Relaxed structures: In(101) on HfSiO4(100) (zircon structure)

The metal film is strained to fit the substrate, and the learned potential PET-MAD placed it. DFT then relaxed the substrate's upper half and the film's two nearest planes, with the rest of the film rigid.

The strained film alone (52 In atoms), relaxed in r2SCAN+rVV10:
52
Lattice="5.9641 6.5666 0 -11.9283 6.5666 0 0 0 30.7605" pbc="T T F"
In -8.529 4.87 16.923
In -5.31 5.34 16.937
In 1.121 6.411 16.925
In 4.305 6.869 16.898
In -10.393 7.351 16.91
In -7.172 7.906 16.884
In -3.963 8.362 16.95
In -3.508 2.84 16.968
In -0.29 3.323 16.99
In 2.883 3.848 16.956
In -2.075 5.872 16.956
In -0.767 8.894 16.957
In -5.799 10.898 16.965
In -0.432 0.951 19.74
In -2.25 3.493 19.742
In -7.289 5.521 19.704
In -4.085 6.024 19.724
In 2.332 7.019 19.704
In -9.143 8.04 19.704
In -5.939 8.531 19.747
In -2.722 9.064 19.715
In -7.74 11.07 19.714
In -4.522 11.589 19.74
In 0.968 3.989 19.754
In -0.889 6.515 19.772
In 0.482 9.536 19.757
In -2.578 1.502 22.428
In 0.633 2.007 22.428
In -4.413 4.028 22.428
In -1.202 4.533 22.428
In 2.01 5.038 22.428
In -9.46 6.048 22.428
In -6.248 6.553 22.428
In -3.037 7.059 22.428
In 0.174 7.564 22.428
In -8.084 9.079 22.428
In -4.872 9.584 22.428
In -1.661 10.089 22.428
In -6.707 12.11 22.428
In -1.197 2.566 25.127
In 2.014 3.071 25.127
In -6.244 4.587 25.127
In -3.033 5.092 25.127
In 0.179 5.597 25.127
In 3.39 6.102 25.127
In -11.291 6.607 25.127
In -8.079 7.112 25.127
In -4.868 7.618 25.127
In -1.656 8.123 25.127
In 1.555 8.628 25.127
In -6.703 10.143 25.127
In -3.491 10.648 25.127

The substrate's slab alone (18 Hf, 72 O and 18 Si atoms), relaxed in r2SCAN+rVV10:
108
Lattice="5.9641 6.5666 0 -11.9283 6.5666 0 0 0 30.7605" pbc="T T F"
O -8.445 4.925 5.5
O -2.481 4.925 5.5
O 3.483 4.925 5.5
O -9.448 8.208 5.5
O -3.484 8.208 5.5
O 2.48 8.208 5.5
Si -2.275 1.641 6.557
O -1.126 2.825 6.553
O -4.839 3.742 6.553
O 1.125 3.742 6.553
Si -3.69 4.925 6.557
Si 2.274 4.925 6.557
O -10.803 6.108 6.553
O -4.838 6.108 6.553
O 1.126 6.108 6.553
O -7.09 7.025 6.553
O -1.126 7.025 6.553
O 4.838 7.025 6.553
Si -8.239 8.208 6.557
Si -2.275 8.208 6.557
O -7.09 9.391 6.553
O -1.126 9.391 6.553
O -4.839 10.308 6.553
Si -3.69 11.491 6.557
Hf 0.808 1.642 6.723
Hf -6.773 4.925 6.723
Hf -0.808 4.925 6.723
Hf -5.156 8.208 6.723
Hf 0.808 8.208 6.723
Hf -6.773 11.491 6.723
O -8.669 4.925 7.901
O -2.705 4.925 7.901
O 3.259 4.925 7.901
O -9.224 8.208 7.901
O -3.259 8.208 7.901
O 2.705 8.208 7.901
O 0.346 1.642 8.747
O -6.311 4.925 8.747
O -0.347 4.925 8.747
O -5.618 8.208 8.747
O 0.346 8.208 8.747
O -6.311 11.492 8.747
Si -0.745 1.642 9.956
O -1.82 2.856 9.956
O -4.144 3.711 9.956
O 1.82 3.711 9.956
Hf -8.201 4.925 9.956
Si -5.219 4.925 9.956
Hf -2.236 4.925 9.956
Si 0.746 4.925 9.956
Hf 3.728 4.925 9.956
O -10.108 6.139 9.956
O -4.144 6.139 9.956
O 1.82 6.139 9.956
O -7.784 6.994 9.956
O -1.82 6.994 9.956
O 4.144 6.994 9.956
Hf -9.692 8.208 9.956
Si -6.71 8.208 9.956
Hf -3.728 8.208 9.956
Si -0.745 8.208 9.956
Hf 2.237 8.208 9.956
O -7.784 9.423 9.956
O -1.82 9.423 9.956
O -4.144 10.277 9.956
Si -5.218 11.492 9.956
O 0.347 1.642 11.165
O -6.311 4.925 11.165
O -0.347 4.925 11.165
O -5.618 8.208 11.165
O 0.347 8.208 11.165
O -6.311 11.492 11.165
O -8.67 4.925 12.011
O -2.705 4.925 12.011
O 3.259 4.925 12.011
O -9.223 8.208 12.011
O -3.259 8.208 12.011
O 2.705 8.208 12.011
Hf 0.808 1.642 13.189
Hf -6.773 4.925 13.189
Hf -0.808 4.925 13.189
Hf -5.157 8.208 13.189
Hf 0.808 8.208 13.189
Hf -6.773 11.492 13.189
Si -2.275 1.642 13.354
O -1.126 2.825 13.358
O -4.839 3.742 13.358
O 1.125 3.742 13.358
Si -3.69 4.925 13.354
Si 2.274 4.925 13.354
O -10.803 6.108 13.358
O -4.839 6.108 13.358
O 1.125 6.108 13.358
O -7.091 7.025 13.359
O -1.126 7.025 13.359
O 4.838 7.025 13.359
Si -8.239 8.208 13.354
Si -2.275 8.208 13.354
O -7.091 9.391 13.358
O -1.126 9.391 13.358
O -4.839 10.308 13.358
Si -3.69 11.492 13.354
O -8.446 4.925 14.411
O -2.481 4.925 14.411
O 3.483 4.925 14.411
O -9.448 8.208 14.411
O -3.484 8.208 14.411
O 2.48 8.208 14.411

The strained film alone (52 In atoms), relaxed in r2SCAN+rVV10:
52
Lattice="5.9641 6.5666 0 -11.9283 6.5666 0 0 0 30.7605" pbc="T T F"
In -4.249 2.742 16.531
In -1.038 3.247 16.531
In 2.173 3.752 16.531
In -6.085 5.268 16.531
In -2.873 5.773 16.531
In 0.338 6.278 16.531
In 3.55 6.783 16.531
In -11.131 7.288 16.531
In -7.92 7.793 16.531
In -4.708 8.298 16.531
In -1.497 8.803 16.531
In -6.543 10.824 16.531
In -3.332 11.329 16.531
In -1.014 1.158 19.284
In -2.849 3.683 19.284
In 0.363 4.188 19.284
In 3.574 4.693 19.284
In -7.895 5.704 19.284
In -4.684 6.209 19.284
In -1.473 6.714 19.284
In 1.739 7.219 19.284
In -9.731 8.229 19.284
In -6.519 8.734 19.284
In -3.308 9.239 19.284
In -0.096 9.745 19.284
In -5.143 11.765 19.284
In -2.852 1.79 21.941
In 0.36 2.295 21.941
In -4.687 4.315 21.941
In -1.476 4.82 21.941
In 1.736 5.325 21.941
In 4.947 5.831 21.941
In -9.734 6.336 21.941
In -6.522 6.841 21.941
In -3.311 7.346 21.941
In -0.099 7.851 21.941
In -8.357 9.366 21.941
In -5.146 9.872 21.941
In -1.934 10.377 21.941
In -1.471 2.854 24.64
In 1.74 3.359 24.64
In -6.518 4.874 24.64
In -3.306 5.379 24.64
In -0.095 5.885 24.64
In 3.117 6.39 24.64
In -11.564 6.895 24.64
In -8.353 7.4 24.64
In -5.141 7.905 24.64
In -1.93 8.41 24.64
In 1.281 8.915 24.64
In -6.977 10.431 24.64
In -3.765 10.936 24.64
